Relaxed structures: C2/m Al2O3(100) on I-42d AgAlS2(101)

4 cells of Al2O3(100) on 2 of AgAlS2(101), with [001] along [010]; the film is strained by +1.7% and +1.2% in the plane and −1.4% along its normal. The learned potential PET-MAD placed the film on the substrate, for up to three pairs of terminations. DFT then relaxed up to 6 Å on each side of the interface, with the rest of the substrate held and the rest of the film rigid, and the same atoms of each slab alone.

The strained slab of C2/m Al2O3(100) alone (64 Al and 96 O atoms), relaxed in r2SCAN+rVV10:
160
Lattice="5.7075 0 0 0 11.7561 0 0 0 34.56" pbc="T T F"
O 5.262 2.247 6.933
O 5.262 5.186 6.932
O 5.262 8.125 6.933
O 5.262 11.064 6.933
O 2.798 2.247 6.958
O 2.797 5.186 6.958
O 2.798 8.125 6.958
O 2.797 11.064 6.958
Al 4.035 0.778 7.185
Al 4.035 3.717 7.185
Al 4.035 6.656 7.185
Al 4.035 9.595 7.185
Al 1.17 2.247 7.732
Al 1.17 5.186 7.731
Al 1.17 8.125 7.731
Al 1.17 11.064 7.731
O 1.154 0.778 8.727
O 1.154 3.717 8.727
O 1.154 6.656 8.727
O 1.154 9.595 8.727
O 4.06 0.778 8.996
O 4.06 3.717 8.996
O 4.06 6.657 8.996
O 4.06 9.595 8.996
Al 4.021 2.248 9.946
Al 4.021 5.187 9.946
Al 4.021 8.126 9.946
Al 4.021 11.065 9.946
Al 1.256 0.778 10.6
Al 1.255 3.717 10.6
Al 1.255 6.656 10.6
Al 1.256 9.595 10.6
O 2.43 2.248 10.683
O 2.43 5.187 10.683
O 2.43 8.126 10.683
O 2.43 11.065 10.683
O 5.603 2.247 10.789
O 5.603 5.186 10.789
O 5.603 8.124 10.789
O 5.603 11.064 10.789
O 1.094 0.781 12.527
O 1.094 3.72 12.527
O 1.094 6.659 12.527
O 1.094 9.598 12.527
O 4.24 0.771 12.653
Al 5.428 2.241 12.695
O 4.24 3.71 12.653
Al 5.428 5.18 12.695
O 4.24 6.649 12.653
Al 5.428 8.119 12.695
O 4.24 9.588 12.653
Al 5.428 11.058 12.695
Al 2.654 0.771 13.429
Al 2.654 3.71 13.429
Al 2.654 6.649 13.429
Al 2.654 9.588 13.429
O 2.597 2.241 14.393
O 2.597 5.18 14.393
O 2.597 8.119 14.393
O 2.597 11.058 14.393
O 5.55 2.247 14.545
O 5.55 5.186 14.545
O 5.55 8.125 14.545
O 5.55 11.064 14.545
Al 5.495 0.778 15.509
Al 5.495 3.717 15.509
Al 5.495 6.656 15.509
Al 5.495 9.595 15.509
Al 2.721 2.245 16.243
Al 2.721 5.184 16.243
Al 2.721 8.123 16.243
Al 2.721 11.062 16.243
O 3.908 0.776 16.284
O 3.908 3.715 16.284
O 3.908 6.654 16.284
O 3.908 9.593 16.284
O 1.347 0.771 16.41
O 1.347 3.71 16.41
O 1.347 6.649 16.41
O 1.347 9.588 16.41
O 2.544 2.251 18.149
O 2.544 5.19 18.149
O 2.544 8.129 18.149
O 2.544 11.068 18.149
Al 1.171 0.772 18.317
O 5.691 2.241 18.274
Al 1.171 3.711 18.317
O 5.691 5.18 18.274
Al 1.171 6.65 18.317
O 5.691 8.119 18.274
Al 1.171 9.589 18.317
O 5.691 11.058 18.274
Al 4.104 2.24 19.051
Al 4.104 5.179 19.051
Al 4.104 8.118 19.051
Al 4.104 11.058 19.051
O 4.047 0.772 20.015
O 4.047 3.711 20.015
O 4.047 6.65 20.015
O 4.047 9.589 20.015
O 1.293 0.778 20.166
O 1.293 3.716 20.166
O 1.293 6.656 20.166
O 1.293 9.595 20.166
Al 1.238 2.248 21.131
Al 1.238 5.187 21.131
Al 1.238 8.126 21.131
Al 1.238 11.065 21.131
Al 4.171 0.776 21.864
O 5.358 2.246 21.906
Al 4.171 3.715 21.864
O 5.358 5.185 21.906
Al 4.171 6.654 21.864
O 5.358 8.124 21.906
Al 4.171 9.593 21.864
O 5.358 11.063 21.906
O 2.797 2.24 22.032
O 2.797 5.179 22.032
O 2.797 8.118 22.032
O 2.797 11.057 22.032
O 4 0.771 23.765
O 4 3.711 23.765
O 4 6.649 23.765
O 4 9.589 23.765
O 1.462 0.769 23.869
O 1.462 3.708 23.869
O 1.462 6.647 23.869
O 1.462 9.586 23.869
Al 2.637 2.239 23.962
Al 2.637 5.178 23.962
Al 2.637 8.117 23.962
Al 2.637 11.056 23.962
Al 5.58 0.771 24.613
Al 5.58 3.71 24.613
Al 5.58 6.649 24.613
Al 5.58 9.588 24.613
O 5.541 2.24 25.56
O 5.541 5.179 25.56
O 5.541 8.118 25.56
O 5.541 11.057 25.56
O 2.738 2.24 25.835
O 2.738 5.179 25.835
O 2.738 8.118 25.835
O 2.738 11.057 25.835
Al 2.721 0.77 26.831
Al 2.721 3.709 26.831
Al 2.721 6.649 26.831
Al 2.721 9.588 26.831
Al 5.565 2.242 27.372
Al 5.565 5.181 27.372
Al 5.565 8.12 27.372
Al 5.565 11.059 27.372
O 1.092 0.771 27.606
O 4.341 0.771 27.628
O 1.092 3.71 27.606
O 4.341 3.711 27.628
O 1.092 6.649 27.606
O 4.341 6.65 27.628
O 1.092 9.588 27.606
O 4.341 9.589 27.628

The interface (16 Ag, 80 Al, 96 O and 32 S atoms), relaxed in r2SCAN+rVV10:
224
Lattice="5.7075 0 0 0 11.7561 0 0 0 56" pbc="T T F"
S 4.214 0.353 7.132
S 1.361 6.231 7.132
S 4.085 3.973 7.933
S 1.231 9.851 7.933
Al 3.216 1.971 8.147
Al 0.363 7.849 8.147
Al 2.831 5.673 8.683
Al 5.684 11.551 8.683
S 1.316 1.601 9.204
S 4.169 7.479 9.204
Ag 5.572 3.585 9.943
Ag 2.718 9.463 9.943
S 1.691 5.254 10.611
S 4.545 11.132 10.611
Ag 2.859 1.194 11.191
Ag 0.005 7.072 11.191
S 4.281 3.135 12.081
S 1.427 9.013 12.081
Al 2.854 4.829 12.485
Al 0 10.707 12.485
S 1.175 0.767 13.108
S 4.029 6.645 13.108
Al 0 2.583 13.732
Al 2.854 8.461 13.732
S 1.427 4.276 14.136
S 4.281 10.154 14.136
Ag 2.854 0.336 14.979
Ag 0 6.214 14.979
S 4.532 2.152 15.603
S 1.679 8.03 15.603
Ag 2.854 3.968 16.227
Ag 0 9.846 16.227
S 1.427 0.028 17.071
S 4.281 5.906 17.071
Al 0 1.722 17.474
Al 2.854 7.6 17.474
S 1.175 3.538 18.098
S 4.029 9.416 18.098
Al 0 5.353 18.722
Al 2.854 11.232 18.722
S 4.281 1.169 19.125
S 1.427 7.047 19.125
Ag 2.854 3.107 19.969
Ag 0 8.985 19.969
S 4.532 4.923 20.593
S 1.679 10.801 20.593
Ag 0.024 0.879 21.213
Ag 2.859 6.737 21.22
S 1.438 2.823 22.064
S 4.271 8.684 22.074
Al 5.692 4.485 22.473
Al 2.841 10.367 22.476
S 4.014 0.45 23.047
S 1.127 6.342 23.054
Al 2.812 2.241 23.779
Al 5.656 8.144 23.781
S 4.199 4.032 24.109
S 1.328 9.918 24.108
Ag 0.193 0.449 24.62
Ag 2.969 6.261 24.646
Ag 0.153 3.199 25.623
S 2.007 1.675 25.73
S 4.762 7.541 25.705
Ag 2.851 9.059 25.742
O 0.196 0.312 28.18
O 3.455 0.298 28.234
O 0.208 3.254 28.154
O 3.468 3.253 28.223
O 0.226 6.143 28.209
O 3.44 6.162 28.206
O 0.203 9.164 28.192
O 3.401 9.167 28.161
Al 4.717 7.638 28.298
Al 4.664 1.766 28.439
Al 4.677 4.726 28.443
Al 4.688 10.612 28.44
Al 1.816 0.314 28.968
Al 1.834 3.246 28.967
Al 1.831 6.177 28.997
Al 1.8 9.14 29.004
O 1.798 1.782 29.963
O 1.808 4.7 29.978
O 1.802 7.66 29.969
O 1.794 10.611 29.981
O 4.713 1.782 30.246
O 4.712 4.712 30.246
O 4.698 7.663 30.168
O 4.699 10.596 30.243
Al 4.665 0.308 31.194
Al 4.667 3.25 31.201
Al 4.67 6.207 31.152
Al 4.667 9.11 31.161
Al 1.898 1.781 31.844
Al 1.904 4.718 31.845
Al 1.9 7.657 31.844
Al 1.902 10.598 31.847
O 3.074 0.314 31.928
O 3.075 3.247 31.932
O 3.081 6.194 31.909
O 3.078 9.124 31.915
O 0.54 0.309 32.033
O 0.543 3.246 32.035
O 0.537 6.196 32.022
O 0.536 9.12 32.024
O 1.737 1.783 33.768
O 1.737 4.722 33.768
O 1.737 7.661 33.768
O 1.737 10.6 33.768
Al 0.364 0.304 33.936
O 4.884 1.773 33.894
Al 0.364 3.243 33.936
O 4.884 4.712 33.894
Al 0.364 6.182 33.936
O 4.884 7.651 33.894
Al 0.364 9.121 33.936
O 4.884 10.59 33.894
Al 3.297 1.773 34.67
Al 3.297 4.712 34.67
Al 3.297 7.651 34.67
Al 3.297 10.59 34.67
O 3.24 0.304 35.634
O 3.24 3.243 35.634
O 3.24 6.182 35.634
O 3.24 9.121 35.634
O 0.486 0.31 35.785
O 0.486 3.249 35.785
O 0.486 6.188 35.785
O 0.486 9.127 35.785
Al 0.431 1.78 36.75
Al 0.431 4.719 36.75
Al 0.431 7.658 36.75
Al 0.431 10.597 36.75
Al 3.364 0.308 37.483
O 4.551 1.778 37.525
Al 3.364 3.247 37.483
O 4.551 4.717 37.525
Al 3.364 6.186 37.483
O 4.551 7.656 37.525
Al 3.364 9.125 37.483
O 4.551 10.595 37.525
O 1.991 1.772 37.651
O 1.991 4.712 37.651
O 1.991 7.651 37.651
O 1.991 10.59 37.651
O 3.187 0.314 39.39
O 3.187 3.253 39.39
O 3.187 6.192 39.39
O 3.187 9.131 39.39
O 0.626 0.304 39.515
O 0.626 3.243 39.515
O 0.626 6.182 39.515
O 0.626 9.121 39.515
Al 1.814 1.774 39.558
Al 1.814 4.713 39.558
Al 1.814 7.652 39.558
Al 1.814 10.591 39.558
Al 4.747 0.303 40.291
Al 4.747 3.242 40.291
Al 4.747 6.181 40.291
Al 4.747 9.12 40.291
O 4.69 1.773 41.256
O 4.69 4.712 41.256
O 4.69 7.652 41.256
O 4.69 10.591 41.256
O 1.936 1.779 41.407
O 1.936 4.718 41.407
O 1.936 7.657 41.407
O 1.936 10.596 41.407
Al 1.881 0.31 42.372
Al 1.881 3.25 42.372
Al 1.881 6.189 42.372
Al 1.881 9.128 42.372
O 0.294 0.308 43.147
Al 4.814 1.777 43.105
O 0.294 3.247 43.147
Al 4.814 4.716 43.105
O 0.294 6.186 43.147
Al 4.814 7.655 43.105
O 0.294 9.125 43.147
Al 4.814 10.594 43.105
O 3.441 0.303 43.273
O 3.441 3.242 43.273
O 3.441 6.181 43.273
O 3.441 9.12 43.273
O 4.643 1.773 45.006
O 4.643 4.712 45.006
O 4.643 7.651 45.006
O 4.643 10.59 45.006
O 2.105 1.771 45.11
O 2.105 4.71 45.11
O 2.105 7.649 45.11
O 2.105 10.588 45.11
Al 3.28 0.302 45.202
Al 3.28 3.241 45.202
Al 3.28 6.18 45.202
Al 3.28 9.119 45.202
Al 0.515 1.772 45.853
Al 0.515 4.711 45.853
Al 0.515 7.65 45.853
Al 0.515 10.589 45.853
O 0.477 0.303 46.801
O 0.477 3.242 46.801
O 0.477 6.181 46.801
O 0.477 9.12 46.801
O 3.381 0.302 47.076
O 3.381 3.241 47.076
O 3.381 6.18 47.076
O 3.381 9.12 47.076
Al 3.364 1.772 48.072
Al 3.364 4.711 48.072
Al 3.364 7.65 48.072
Al 3.364 10.589 48.072
Al 0.5 0.305 48.612
Al 0.5 3.244 48.612
Al 0.5 6.183 48.612
Al 0.5 9.122 48.612
O 1.735 1.773 48.847
O 1.735 4.712 48.847
O 1.735 7.651 48.847
O 1.735 10.59 48.847
O 4.984 1.773 48.868
O 4.984 4.712 48.868
O 4.984 7.651 48.868
O 4.984 10.59 48.868
